Relaxed crystal structures

EuPdH2 (P4/mmm), relaxed in r2SCAN:
{"group": "P4/mmm", "cell": {"a": 3.768, "c": 3.68}, "sites": [["Eu", "1a", 0, 0, 0], ["Pd", "1d", 0.5, 0.5, 0.5], ["H", "2e", 0, 0.5, 0.5]]}

EuVHO2 (P4/mmm), relaxed in r2SCAN:
{"group": "P4/mmm", "cell": {"a": 3.932, "c": 3.585}, "sites": [["Eu", "1a", 0, 0, 0], ["V", "1d", 0.5, 0.5, 0.5], ["O", "2e", 0, 0.5, 0.5], ["H", "1c", 0.5, 0.5, 0]]}

EuTaO2N (P4/mmm), relaxed in r2SCAN:
{"group": "P4/mmm", "cell": {"a": 4, "c": 4.08}, "sites": [["Eu", "1a", 0, 0, 0], ["Ta", "1d", 0.5, 0.5, 0.5], ["O", "2e", 0, 0.5, 0.5], ["N", "1c", 0.5, 0.5, 0]]}

EuWON2 (P4/mmm), relaxed in r2SCAN:
{"group": "P4/mmm", "cell": {"a": 3.978, "c": 3.924}, "sites": [["Eu", "1a", 0, 0, 0], ["W", "1d", 0.5, 0.5, 0.5], ["N", "2e", 0, 0.5, 0.5], ["O", "1c", 0.5, 0.5, 0]]}

EuW2Si2N (P4/mmm), relaxed in r2SCAN:
{"group": "P4/mmm", "cell": {"a": 4.15, "c": 5.491}, "sites": [["Eu", "1a", 0, 0, 0], ["W", "2e", 0, 0.5, 0.5], ["Si", "2h", 0.5, 0.5, 0.2156], ["N", "1b", 0, 0, 0.5]]}

EuW2Si2C (P4/mmm), relaxed in r2SCAN:
{"group": "P4/mmm", "cell": {"a": 4.197, "c": 5.461}, "sites": [["Eu", "1a", 0, 0, 0], ["W", "2e", 0, 0.5, 0.5], ["Si", "2h", 0.5, 0.5, 0.2205], ["C", "1b", 0, 0, 0.5]]}

EuVO2N (P4/mmm), relaxed in r2SCAN:
{"group": "P4/mmm", "cell": {"a": 3.819, "c": 3.826}, "sites": [["Eu", "1a", 0, 0, 0], ["V", "1d", 0.5, 0.5, 0.5], ["O", "2e", 0, 0.5, 0.5], ["N", "1c", 0.5, 0.5, 0]]}

EuNiO2 (P4/mmm), relaxed in r2SCAN:
{"group": "P4/mmm", "cell": {"a": 3.857, "c": 3.293}, "sites": [["Eu", "1a", 0, 0, 0], ["Ni", "1d", 0.5, 0.5, 0.5], ["O", "2e", 0, 0.5, 0.5]]}

EuWN2H (P4/mmm), relaxed in r2SCAN:
{"group": "P4/mmm", "cell": {"a": 4.011, "c": 3.624}, "sites": [["Eu", "1a", 0, 0, 0], ["W", "1d", 0.5, 0.5, 0.5], ["N", "2e", 0, 0.5, 0.5], ["H", "1c", 0.5, 0.5, 0]]}

EuWO2N (P4/mmm), relaxed in r2SCAN:
{"group": "P4/mmm", "cell": {"a": 3.954, "c": 3.976}, "sites": [["Eu", "1a", 0, 0, 0], ["W", "1d", 0.5, 0.5, 0.5], ["O", "2e", 0, 0.5, 0.5], ["N", "1c", 0.5, 0.5, 0]]}

EuNbO2N (P4/mmm), relaxed in r2SCAN:
{"group": "P4/mmm", "cell": {"a": 4.008, "c": 4.077}, "sites": [["Eu", "1a", 0, 0, 0], ["Nb", "1d", 0.5, 0.5, 0.5], ["O", "2e", 0, 0.5, 0.5], ["N", "1c", 0.5, 0.5, 0]]}
